Relaxed structures from a DFT study of the 180° domain wall on (010) in polar orthorhombic (Pca21) Hf0.500Zr0.500O2

They can include metastable forms and reference structures, such as a clean host or a free molecule. Learned potentials proposed many of the starting structures, and made any amorphous part.

The alloy with the wall at one place (28 Hf, 112 O and 28 Zr atoms), relaxed in r2SCAN+rVV10:
168
Lattice="5.0632 5.2503 0.0001 -5.0632 5.2503 0.0002 -0.0007 0.0011 35.2127" pbc="T T T"
O 1.196 1.25 0.225
O 1.191 6.494 0.215
O -1.346 6.613 0.226
O 3.708 6.62 0.227
Zr -0.052 2.8 1.157
Hf -2.574 5.067 1.156
Hf 2.489 5.071 1.151
Zr -0.042 8.05 1.166
O 1.836 3.311 2.12
O -0.703 4.595 2.111
O 4.362 4.592 2.127
O 1.855 8.552 2.126
O -0.682 1.959 2.903
O -3.224 5.923 2.883
O 1.856 5.932 2.884
O -0.68 7.212 2.9
Hf -0.02 0.175 3.854
Zr -0.021 5.419 3.854
Zr -2.559 7.71 3.852
Hf 2.511 7.696 3.858
O -1.288 3.845 4.816
O -3.824 4.009 4.802
O 1.245 4.021 4.833
O -1.283 9.119 4.822
O 1.232 1.393 5.224
O -1.283 6.488 5.234
O 3.776 6.478 5.23
O 1.251 6.646 5.234
Hf -0.025 2.793 6.189
Zr -2.562 5.081 6.191
Hf 2.518 5.079 6.19
Hf -0.022 8.047 6.184
O 1.813 3.311 7.168
O -0.714 4.541 7.176
O 4.348 4.55 7.183
O 1.807 8.554 7.168
O -0.69 1.925 7.899
O -3.243 5.927 7.905
O 1.838 5.929 7.896
O -0.7 7.18 7.889
Hf -0.015 0.167 8.888
Zr -0.013 5.411 8.883
Zr -2.545 7.716 8.881
Zr 2.517 7.705 8.882
O -1.273 3.844 9.868
O -3.811 4.029 9.858
O 1.264 4.032 9.871
O -1.272 9.11 9.865
O 1.252 1.399 10.248
O -1.273 6.477 10.256
O 3.789 6.46 10.259
O 1.266 6.645 10.265
Zr -0.015 2.788 11.242
Zr -2.547 5.087 11.238
Hf 2.523 5.083 11.236
Zr -0.013 8.04 11.241
O 1.844 3.315 12.213
O -0.696 4.563 12.23
O 4.353 4.565 12.233
O 1.837 8.563 12.225
O -3.266 5.943 12.945
O 1.821 5.94 12.942
O -0.715 1.934 12.956
O -0.708 7.176 12.953
Hf -0.023 0.171 13.938
Hf -0.017 5.422 13.933
Zr -2.558 7.709 13.935
Hf 2.513 7.704 13.93
O -1.288 3.854 14.892
O -3.812 4.026 14.887
O 1.234 4.019 14.896
O -1.281 9.116 14.896
O 1.239 1.386 15.319
O -1.287 6.47 15.307
O 3.781 6.492 15.304
O 1.247 6.647 15.288
Hf -0.028 2.797 16.265
Hf -2.552 5.072 16.264
Zr 2.51 5.087 16.272
Zr -0.015 8.048 16.273
O 1.829 3.298 17.232
O -0.686 4.577 17.224
O 4.38 4.577 17.245
O 1.868 8.547 17.228
O -0.695 1.955 17.999
O -3.228 5.913 17.995
O 1.838 5.931 18.004
O -0.693 7.207 18.005
Hf -0.04 0.182 18.97
Zr -0.047 5.422 18.962
Zr -2.581 7.699 18.96
Hf 2.495 7.697 18.97
O 1.195 3.885 19.919
O -1.348 3.984 19.897
O 3.722 4.012 19.91
O 1.187 9.128 19.884
O 1.211 1.366 20.34
O -1.313 6.504 20.35
O 3.744 6.502 20.341
O 1.228 6.623 20.355
Zr -0.078 2.802 21.296
Zr -2.607 5.074 21.289
Hf 2.448 5.076 21.284
Zr -0.079 8.053 21.285
O 0.568 9.841 22.244
O -1.97 3.297 22.26
O 3.089 3.311 22.259
O 0.564 4.6 22.252
O 0.581 1.961 23.026
O -1.959 5.934 23.025
O 3.091 5.937 23.013
O 0.562 7.215 23.035
Zr -0.097 0.172 23.982
Hf -0.1 5.43 23.986
Hf -2.627 7.706 23.988
Hf 2.43 7.697 23.987
O 1.169 3.864 24.934
O -1.361 4.018 24.934
O 3.697 4.011 24.945
O 1.176 9.106 24.946
O 1.175 1.243 25.363
O 1.169 6.483 25.357
O -1.36 6.642 25.359
O 3.697 6.647 25.361
Hf -0.098 2.802 26.306
Hf -2.628 5.078 26.309
Hf 2.431 5.078 26.311
Hf -0.098 8.048 26.31
O -1.93 3.321 27.289
O 3.133 3.32 27.293
O 0.599 4.558 27.289
O 0.6 9.809 27.289
O 0.564 1.943 28.017
O -1.965 5.936 28.021
O 3.094 5.933 28.021
O 0.568 7.191 28.017
Zr -0.109 0.164 29.003
Zr -0.107 5.419 29.006
Zr -2.64 7.713 29.004
Zr 2.423 7.716 29.005
O 1.15 3.857 29.983
O -1.383 4.027 29.983
O 3.685 4.019 29.992
O 1.145 9.097 29.987
O 1.148 1.23 30.38
O 1.142 6.491 30.392
O 3.678 6.646 30.381
O -1.379 6.654 30.39
Zr -0.115 2.794 31.363
Zr -2.642 5.084 31.362
Zr 2.416 5.085 31.363
Hf -0.119 8.047 31.357
O -1.992 3.295 32.328
O 3.09 3.295 32.335
O 0.538 4.582 32.328
O 0.537 9.826 32.316
O 0.585 1.957 33.093
O -1.962 5.924 33.099
O 3.097 5.934 33.092
O 0.565 7.205 33.09
Zr -0.082 0.174 34.054
Hf -0.089 5.431 34.059
Hf -2.616 7.696 34.062
Hf 2.436 7.695 34.057
O -1.32 3.882 34.977
O -3.84 3.991 34.99
O 1.218 3.999 34.979
O -1.325 9.126 35

The alloy with the wall at one place (28 Hf, 112 O and 28 Zr atoms), relaxed in r2SCAN+rVV10:
168
Lattice="5.0632 5.2503 0.0002 -5.0632 5.2503 0.0001 0.0002 0.0013 35.2114" pbc="T T T"
O -1.279 1.363 0.229
O -3.812 6.495 0.219
O 1.267 6.507 0.227
O -1.275 6.624 0.22
Zr 0.024 2.8 1.172
Zr -2.511 5.072 1.166
Hf 2.556 5.074 1.163
Zr 0.02 8.051 1.164
O -3.158 3.302 2.141
O 1.926 3.301 2.132
O -0.614 4.592 2.13
O 4.432 4.596 2.119
O -0.632 1.965 2.909
O -3.153 5.937 2.9
O 1.91 5.93 2.894
O -0.625 7.208 2.906
Zr 0.036 0.171 3.861
Hf 0.047 5.428 3.861
Hf -2.489 7.7 3.865
Hf 2.572 7.7 3.866
O -1.226 3.864 4.81
O -3.754 4.009 4.821
O 1.305 4.016 4.811
O -1.232 9.104 4.823
O 1.309 1.396 5.241
O -1.225 6.482 5.231
O 3.83 6.49 5.243
O 1.303 6.639 5.233
Hf 0.039 2.8 6.184
Hf -2.488 5.078 6.185
Hf 2.57 5.075 6.188
Hf 0.041 8.046 6.187
O -3.189 3.318 7.168
O 1.873 3.32 7.167
O -0.656 4.557 7.164
O -0.658 9.806 7.165
O -0.621 1.941 7.894
O -3.151 5.93 7.898
O 1.906 5.935 7.897
O -0.625 7.19 7.893
Zr 0.051 0.163 8.879
Zr 0.048 5.417 8.882
Zr -2.481 7.713 8.882
Zr 2.582 7.711 8.882
O -1.208 3.856 9.859
O -3.743 4.017 9.867
O 1.325 4.024 9.858
O -1.203 9.095 9.863
O 1.326 1.394 10.257
O -1.2 6.489 10.268
O 3.856 6.478 10.256
O 1.32 6.651 10.265
Zr 0.057 2.793 11.238
Zr -2.475 5.084 11.239
Zr 2.585 5.082 11.238
Hf 0.06 8.045 11.233
O -3.148 3.294 12.209
O 1.934 3.293 12.205
O -0.598 4.58 12.204
O -0.594 9.825 12.19
O -0.645 1.956 12.968
O -3.156 5.933 12.969
O 1.902 5.923 12.975
O -0.624 7.204 12.965
Zr 0.023 0.173 13.93
Hf 0.027 5.43 13.935
Hf -2.496 7.694 13.936
Hf 2.556 7.694 13.935
O 1.26 3.883 14.855
O -1.279 3.999 14.858
O 3.782 3.991 14.862
O 1.266 9.123 14.873
O 1.294 1.372 15.316
O -1.25 6.494 15.305
O 3.807 6.501 15.313
O 1.287 6.612 15.312
Zr -0.015 2.802 16.246
Hf -2.55 5.068 16.243
Hf 2.516 5.072 16.241
Zr -0.009 8.051 16.254
O -1.908 3.308 17.217
O 3.159 3.306 17.205
O -4.429 4.597 17.209
O 0.649 4.591 17.204
O 0.609 1.959 17.989
O -1.906 5.929 17.967
O 3.154 5.927 17.976
O 0.634 7.214 17.99
Hf -0.044 0.177 18.941
Zr -0.033 5.418 18.943
Zr -2.565 7.706 18.94
Hf 2.496 7.701 18.947
O 1.231 3.859 19.918
O -1.304 4.003 19.902
O 3.766 4.029 19.909
O 1.224 9.106 19.895
O -1.303 1.393 20.316
O -3.846 6.479 20.314
O 1.237 6.488 20.327
O -1.297 6.648 20.318
Hf -0.036 2.79 21.276
Zr -2.57 5.082 21.281
Hf 2.498 5.079 21.278
Hf -0.033 8.052 21.275
O -1.861 3.307 22.263
O 3.19 3.309 22.251
O 0.668 4.547 22.264
O 0.648 9.795 22.272
O 0.635 1.925 22.982
O -1.89 5.931 22.993
O 3.181 5.926 22.985
O 0.641 7.181 22.982
Hf -0.048 0.167 23.976
Zr -0.037 5.412 23.973
Zr -2.574 7.715 23.969
Zr 2.489 7.708 23.972
O 1.21 9.105 24.945
O 1.222 3.851 24.965
O -1.314 4.023 24.957
O 3.748 4.04 24.951
O -1.316 1.389 25.347
O -3.852 6.469 25.337
O -1.315 6.657 25.343
O 1.223 6.469 25.355
Zr -0.044 2.787 26.332
Zr -2.576 5.09 26.327
Hf 2.489 5.082 26.326
Zr -0.039 8.042 26.329
O -1.893 3.312 27.316
O 3.166 3.318 27.301
O 0.657 4.564 27.323
O 0.64 9.815 27.32
O 0.658 1.924 28.039
O -1.857 5.94 28.034
O 3.192 5.945 28.03
O 0.656 7.186 28.046
Hf -0.036 0.177 29.025
Hf -0.035 5.417 29.025
Zr -2.561 7.712 29.024
Hf 2.494 7.703 29.019
O 1.219 3.855 29.989
O -1.303 4.019 29.984
O 3.767 4.028 29.978
O 1.236 9.115 29.977
O -1.298 1.404 30.384
O -3.839 6.482 30.407
O 1.233 6.482 30.382
O -1.302 6.629 30.4
Hf -0.044 2.8 31.357
Hf -2.572 5.075 31.355
Zr 2.501 5.086 31.361
Zr -0.026 8.047 31.36
O -1.908 3.298 32.323
O 3.159 3.297 32.314
O 0.624 4.571 32.321
O 0.63 9.836 32.326
O 0.617 1.956 33.09
O -1.898 5.922 33.078
O 3.174 5.922 33.099
O 0.657 7.207 33.091
Zr -2.55 7.7 34.047
Hf -0.015 0.181 34.058
Zr -0.011 5.424 34.054
Hf 2.522 7.697 34.061
O -1.249 3.869 34.994
O -3.775 3.992 34.979
O 1.288 4.003 35.006
O -1.246 9.145 34.987

The alloy with the wall at one place (28 Hf, 112 O and 28 Zr atoms), relaxed in r2SCAN+rVV10:
168
Lattice="5.0632 5.2503 0 -5.0632 5.2503 0 0.0008 0.0022 35.2114" pbc="T T T"
O -1.286 1.364 0.231
O -3.819 6.496 0.22
O 1.26 6.507 0.229
O -1.283 6.625 0.222
Zr 0.017 2.801 1.173
Zr -2.518 5.072 1.167
Hf 2.549 5.073 1.164
Zr 0.012 8.051 1.165
O -3.163 3.301 2.14
O 1.921 3.3 2.132
O -0.62 4.594 2.129
O 4.427 4.598 2.119
O -0.639 1.967 2.912
O -3.161 5.936 2.902
O 1.902 5.929 2.897
O -0.632 7.209 2.909
Zr 0.025 0.172 3.863
Hf 0.036 5.429 3.863
Hf -2.5 7.7 3.867
Hf 2.561 7.699 3.867
O -1.238 3.869 4.805
O -3.766 4.005 4.815
O 1.293 4.012 4.806
O -1.244 9.109 4.818
O 1.298 1.389 5.246
O -1.236 6.489 5.236
O 3.819 6.498 5.248
O 1.293 6.633 5.237
Hf 0.03 2.804 6.181
Hf -2.496 5.074 6.183
Hf 2.561 5.072 6.186
Hf 0.033 8.05 6.184
O -3.172 3.302 7.144
O 1.889 3.304 7.144
O -0.639 4.575 7.142
O -0.642 9.823 7.143
O -0.616 1.962 7.913
O -3.147 5.912 7.916
O 1.911 5.915 7.916
O -0.622 7.21 7.912
Zr 0.018 0.173 8.879
Zr 0.016 5.428 8.883
Zr -2.516 7.702 8.88
Zr 2.547 7.702 8.882
O 1.253 3.882 9.83
O -1.28 4 9.829
O 3.79 3.988 9.836
O 1.249 9.124 9.833
O 1.283 1.37 10.265
O -1.243 6.516 10.277
O 3.813 6.504 10.263
O 1.278 6.627 10.272
Zr -0.015 2.8 11.217
Zr -2.544 5.077 11.216
Zr 2.517 5.075 11.216
Hf -0.019 8.051 11.209
O -1.903 3.293 12.186
O 0.626 4.584 12.184
O -1.887 8.542 12.189
O 0.625 9.826 12.171
O 0.65 1.954 12.948
O 3.162 5.935 12.945
O 0.631 7.202 12.945
O -1.899 5.926 12.954
Zr -0.03 0.166 13.908
Hf -0.039 5.426 13.912
Hf -2.563 7.703 13.916
Hf 2.49 7.698 13.91
O 1.235 3.865 14.863
O -1.304 4.02 14.867
O 3.756 4.015 14.873
O 1.24 9.105 14.877
O -1.308 1.394 15.283
O -3.821 6.483 15.287
O 1.236 6.473 15.276
O -1.3 6.639 15.282
Zr -0.032 2.792 16.245
Hf -2.564 5.075 16.245
Hf 2.502 5.083 16.241
Zr -0.026 8.042 16.253
O -1.886 3.327 17.238
O 3.181 3.327 17.226
O -4.406 4.579 17.23
O 0.671 4.572 17.226
O -1.876 5.947 17.945
O 0.638 1.943 17.968
O 3.185 5.946 17.953
O 0.666 7.197 17.965
Hf -0.041 0.174 18.94
Zr -0.03 5.415 18.94
Zr -2.563 7.713 18.938
Hf 2.499 7.706 18.946
O 1.23 3.853 19.925
O -1.305 4.011 19.908
O 3.766 4.037 19.915
O 1.223 9.1 19.901
O -1.304 1.398 20.312
O -3.847 6.476 20.31
O 1.235 6.484 20.321
O -1.298 6.655 20.313
Hf -0.038 2.79 21.279
Zr -2.571 5.085 21.283
Hf 2.496 5.081 21.281
Hf -0.035 8.052 21.277
O -1.859 3.31 22.267
O 3.191 3.311 22.254
O 0.669 4.547 22.269
O 0.649 9.795 22.276
O 0.637 1.923 22.982
O -1.887 5.934 22.993
O 3.183 5.929 22.985
O 0.643 7.18 22.981
Hf -0.05 0.168 23.978
Zr -0.038 5.413 23.975
Zr -2.576 7.716 23.971
Zr 2.488 7.71 23.973
O 1.208 9.105 24.947
O 1.22 3.851 24.967
O -1.316 4.025 24.959
O 3.746 4.041 24.953
O -1.318 1.39 25.348
O -3.855 6.47 25.339
O -1.317 6.658 25.345
O 1.221 6.47 25.357
Zr -0.047 2.788 26.333
Zr -2.578 5.091 26.329
Hf 2.486 5.083 26.328
Zr -0.042 8.043 26.331
O -1.897 3.313 27.318
O 3.163 3.319 27.303
O 0.654 4.566 27.325
O 0.636 9.816 27.321
O 0.654 1.925 28.041
O -1.861 5.941 28.036
O 3.188 5.947 28.032
O 0.652 7.187 28.048
Hf -0.04 0.178 29.026
Hf -0.039 5.418 29.027
Zr -2.565 7.713 29.026
Hf 2.49 7.704 29.02
O 1.215 3.856 29.991
O -1.308 4.02 29.986
O 3.763 4.029 29.979
O 1.232 9.116 29.979
O -1.302 1.405 30.386
O -3.844 6.483 30.409
O 1.228 6.483 30.384
O -1.306 6.63 30.402
Hf -0.05 2.802 31.358
Hf -2.577 5.075 31.356
Zr 2.496 5.087 31.362
Zr -0.031 8.048 31.361
O -1.914 3.299 32.324
O 3.153 3.297 32.316
O 0.618 4.572 32.323
O 0.624 9.837 32.327
O 0.611 1.957 33.092
O -1.904 5.923 33.08
O 3.168 5.923 33.1
O 0.651 7.208 33.093
Zr -2.556 7.701 34.048
Hf -0.021 0.182 34.059
Zr -0.018 5.425 34.056
Hf 2.515 7.698 34.062
O -1.256 3.87 34.995
O -3.782 3.993 34.98
O 1.282 4.004 35.007
O -1.253 9.146 34.988

The alloy with the wall at one place (28 Hf, 112 O and 28 Zr atoms), relaxed in r2SCAN+rVV10:
168
Lattice="5.0632 5.2503 0 -5.0632 5.2503 0 0.0008 0.0022 35.2114" pbc="T T T"
O 1.182 1.246 0.214
O 1.199 6.507 0.223
O -1.344 6.625 0.216
O 3.716 6.614 0.225
Zr -0.044 2.801 1.167
Zr -2.579 5.073 1.162
Hf 2.487 5.074 1.158
Zr -0.049 8.051 1.159
O 1.857 3.302 2.128
O -0.683 4.592 2.126
O 4.363 4.597 2.115
O 1.836 8.553 2.137
O -0.7 1.966 2.904
O -3.221 5.938 2.895
O 1.841 5.931 2.89
O -0.693 7.208 2.901
Zr -0.032 0.171 3.856
Hf -0.021 5.428 3.856
Hf -2.557 7.701 3.86
Hf 2.503 7.7 3.861
O -1.295 3.864 4.807
O -3.822 4.011 4.818
O 1.236 4.017 4.808
O -1.301 9.104 4.82
O 1.241 1.398 5.237
O -1.293 6.482 5.227
O 3.762 6.491 5.238
O 1.235 6.641 5.228
Hf -0.029 2.801 6.179
Hf -2.557 5.079 6.181
Hf 2.501 5.076 6.184
Hf -0.027 8.047 6.183
O 1.8 3.324 7.166
O -0.728 4.556 7.164
O 4.333 4.555 7.164
O 1.802 8.572 7.167
O -0.692 1.941 7.888
O -3.221 5.934 7.892
O 1.836 5.938 7.891
O -0.695 7.189 7.887
Zr -0.014 0.162 8.875
Zr -0.017 5.417 8.878
Zr -2.547 7.716 8.877
Zr 2.517 7.714 8.877
O -1.273 3.852 9.863
O -3.808 4.024 9.871
O 1.26 4.032 9.863
O -1.268 9.091 9.867
O 3.791 6.472 10.248
O 1.261 1.403 10.25
O -1.265 6.483 10.261
O 1.255 6.661 10.258
Zr -0.012 2.79 11.24
Zr -2.543 5.09 11.24
Zr 2.516 5.089 11.239
Hf -0.01 8.043 11.234
O 1.837 3.313 12.229
O -0.694 4.565 12.227
O 4.371 4.558 12.213
O 1.818 8.564 12.232
O -0.733 1.936 12.945
O -3.243 5.954 12.946
O -0.712 7.186 12.945
O 1.815 5.945 12.952
Zr -0.025 0.163 13.93
Hf -0.019 5.424 13.934
Hf -2.546 7.703 13.934
Hf 2.506 7.705 13.934
O -1.289 3.862 14.883
O -3.809 4.018 14.899
O 1.249 4.024 14.887
O -1.293 9.105 14.9
O 1.255 1.394 15.306
O -1.288 6.477 15.299
O 3.769 6.485 15.307
O 1.249 6.637 15.303
Zr -0.027 2.794 16.267
Hf -2.55 5.076 16.264
Hf 2.513 5.078 16.265
Zr -0.015 8.047 16.276
O 1.85 3.315 17.231
O -0.688 4.594 17.221
O 4.375 4.592 17.233
O 1.87 8.556 17.234
O -0.69 1.964 18.014
O -3.233 5.922 17.99
O 1.848 5.934 17.994
O -0.689 7.215 18.008
Hf -0.042 0.182 18.966
Zr -0.04 5.426 18.963
Zr -2.58 7.702 18.962
Hf 2.492 7.695 18.97
O 1.193 3.881 19.912
O -1.343 3.985 19.894
O 3.727 4.011 19.904
O 1.182 9.125 19.886
O 1.205 1.371 20.34
O 3.748 6.505 20.347
O -1.309 6.508 20.354
O 1.226 6.627 20.355
Hf -0.086 2.801 21.277
Zr -2.617 5.072 21.282
Hf 2.45 5.073 21.276
Hf -0.085 8.059 21.274
O -1.949 3.287 22.24
O 3.101 3.289 22.229
O 0.579 4.568 22.243
O 0.561 9.815 22.251
O 0.538 1.943 23.005
O -1.986 5.914 23.017
O 3.085 5.909 23.009
O 0.545 7.199 23.005
Hf -0.117 0.172 23.977
Zr -0.105 5.418 23.975
Zr -2.643 7.711 23.97
Zr 2.421 7.704 23.973
O -1.379 4.016 24.949
O 3.683 4.032 24.945
O 1.145 9.113 24.938
O 1.157 3.859 24.958
O 1.146 1.225 25.341
O -1.379 6.652 25.348
O 1.159 6.475 25.36
O 3.683 6.634 25.352
Zr -0.108 2.789 26.327
Zr -2.641 5.089 26.322
Hf 2.423 5.081 26.322
Zr -0.104 8.045 26.325
O -1.963 3.311 27.31
O 3.096 3.317 27.296
O 0.587 4.566 27.317
O 0.57 9.817 27.314
O 0.586 1.927 28.039
O -1.929 5.938 28.034
O 3.12 5.943 28.03
O 0.584 7.189 28.046
Hf -0.104 0.178 29.021
Hf -0.103 5.418 29.021
Zr -2.629 7.712 29.021
Hf 2.426 7.703 29.014
O 1.151 3.857 29.984
O -1.371 4.019 29.98
O 3.699 4.027 29.973
O 1.169 9.117 29.973
O 1.156 1.233 30.404
O 1.165 6.483 30.379
O -1.37 6.629 30.397
O 3.697 6.655 30.381
Hf -0.113 2.801 31.352
Hf -2.64 5.075 31.35
Zr 2.433 5.087 31.356
Zr -0.094 8.048 31.355
O -1.976 3.299 32.318
O 3.09 3.297 32.31
O 0.555 4.572 32.317
O 0.562 9.836 32.321
O 0.548 1.957 33.086
O -1.967 5.923 33.074
O 3.105 5.923 33.094
O 0.588 7.208 33.087
Zr -0.08 5.425 34.05
Zr -2.618 7.701 34.042
Hf -0.083 0.182 34.053
Hf 2.453 7.698 34.056
O -1.317 3.87 34.989
O 3.749 3.896 34.982
O -3.843 3.993 34.974
O 1.22 4.005 35.001

The alloy with the wall at one place (28 Hf, 112 O and 28 Zr atoms), relaxed in r2SCAN+rVV10:
168
Lattice="5.0632 5.2503 0 -5.0632 5.2503 0 0.0008 0.0022 35.2114" pbc="T T T"
O 1.188 1.245 0.216
O 1.205 6.507 0.224
O -1.338 6.624 0.217
O 3.722 6.613 0.226
Zr -0.038 2.8 1.168
Zr -2.574 5.072 1.163
Hf 2.493 5.074 1.159
Zr -0.043 8.051 1.16
O 1.864 3.301 2.129
O -0.677 4.592 2.126
O 4.37 4.596 2.115
O 1.842 8.552 2.138
O -0.695 1.965 2.905
O -3.215 5.937 2.896
O 1.847 5.93 2.891
O -0.687 7.208 2.902
Zr -0.027 0.171 3.857
Hf -0.016 5.428 3.857
Hf -2.552 7.701 3.861
Hf 2.509 7.7 3.861
O -1.289 3.864 4.807
O -3.817 4.01 4.818
O 1.241 4.017 4.808
O -1.296 9.104 4.82
O 1.246 1.397 5.237
O -1.288 6.481 5.227
O 3.767 6.49 5.239
O 1.24 6.641 5.229
Hf -0.025 2.8 6.18
Hf -2.552 5.079 6.181
Hf 2.506 5.076 6.185
Hf -0.023 8.046 6.183
O 1.805 3.323 7.166
O -0.724 4.556 7.164
O 4.337 4.555 7.164
O 1.806 8.572 7.167
O -0.688 1.941 7.889
O -3.217 5.933 7.893
O 1.84 5.937 7.892
O -0.691 7.189 7.888
Zr -0.011 0.162 8.875
Zr -0.014 5.416 8.878
Zr -2.544 7.716 8.877
Zr 2.52 7.714 8.877
O -1.27 3.851 9.864
O -3.806 4.024 9.872
O 1.262 4.032 9.863
O -1.265 9.091 9.867
O 1.264 1.404 10.25
O 3.793 6.471 10.248
O -1.263 6.482 10.261
O 1.258 6.661 10.258
Zr -0.01 2.789 11.241
Zr -2.542 5.09 11.24
Zr 2.517 5.089 11.239
Hf -0.008 8.042 11.234
O 1.834 3.315 12.231
O -0.696 4.562 12.229
O 4.368 4.555 12.216
O 1.816 8.566 12.235
O -0.735 1.934 12.943
O -3.245 5.955 12.944
O -0.713 7.185 12.943
O 1.813 5.946 12.95
Zr -0.024 0.162 13.929
Hf -0.019 5.422 13.933
Hf -2.546 7.704 13.934
Hf 2.507 7.706 13.933
O -1.289 3.857 14.889
O -3.808 4.023 14.905
O 1.25 4.028 14.893
O -1.292 9.1 14.908
O 1.254 1.401 15.302
O -1.289 6.47 15.295
O 3.768 6.477 15.304
O 1.249 6.643 15.299
Zr -0.03 2.791 16.27
Hf -2.554 5.081 16.269
Hf 2.508 5.081 16.268
Zr -0.019 8.042 16.28
O -0.72 4.578 17.246
O 1.817 3.333 17.256
O 4.343 4.574 17.26
O 1.839 8.573 17.259
O -0.713 1.945 17.996
O -3.258 5.943 17.972
O 1.825 5.952 17.975
O -0.714 7.195 17.988
Hf -0.028 0.175 18.966
Zr -0.028 5.417 18.967
Zr -2.566 7.715 18.965
Hf 2.504 7.702 18.971
O -1.294 3.845 19.929
O -3.83 4.014 19.915
O 1.24 4.026 19.947
O -1.288 9.119 19.934
O 1.229 1.393 20.337
O -1.286 6.492 20.347
O 3.772 6.483 20.343
O 1.248 6.646 20.347
Hf -0.026 2.798 21.302
Zr -2.563 5.08 21.305
Hf 2.517 5.078 21.304
Hf -0.023 8.052 21.297
O 1.835 3.296 22.262
O -0.691 4.561 22.267
O 4.372 4.57 22.274
O 1.831 8.538 22.258
O -0.682 1.946 23.032
O -3.233 5.908 23.042
O 1.845 5.913 23.03
O -0.691 7.201 23.022
Hf -0.047 0.178 24.005
Zr -0.045 5.426 23.997
Zr -2.577 7.706 23.997
Zr 2.487 7.696 23.997
O -1.342 3.993 24.946
O 3.72 4.008 24.942
O 1.181 9.135 24.932
O 1.195 3.887 24.954
O 1.211 1.369 25.377
O -1.313 6.508 25.38
O 3.75 6.494 25.383
O 1.226 6.615 25.394
Zr -0.079 2.801 26.331
Zr -2.612 5.077 26.327
Hf 2.451 5.075 26.323
Zr -0.077 8.054 26.329
O -1.973 3.291 27.294
O 3.086 3.297 27.279
O 0.576 4.587 27.302
O 0.561 9.836 27.298
O 0.564 1.944 28.065
O -1.95 5.92 28.061
O 3.099 5.926 28.056
O 0.564 7.205 28.072
Hf -0.1 0.182 29.026
Hf -0.098 5.422 29.028
Zr -2.625 7.707 29.025
Hf 2.431 7.699 29.02
O 1.16 3.863 29.983
O -1.363 4.011 29.978
O 3.708 4.02 29.972
O 1.177 9.123 29.97
O 1.165 1.237 30.412
O 1.174 6.487 30.387
O -1.361 6.624 30.405
O 3.706 6.65 30.389
Hf -0.104 2.802 31.353
Hf -2.632 5.074 31.351
Zr 2.442 5.085 31.357
Zr -0.086 8.049 31.357
O -1.971 3.297 32.318
O 3.096 3.296 32.31
O 0.56 4.572 32.317
O 0.566 9.837 32.321
O 0.551 1.958 33.09
O -1.963 5.92 33.078
O 3.109 5.921 33.098
O 0.591 7.209 33.09
Zr -2.612 7.7 34.044
Hf -0.078 0.182 34.054
Zr -0.074 5.425 34.051
Hf 2.459 7.697 34.057
O -1.311 3.869 34.99
O 3.755 3.895 34.983
O -3.837 3.993 34.975
O 1.226 4.004 35.002
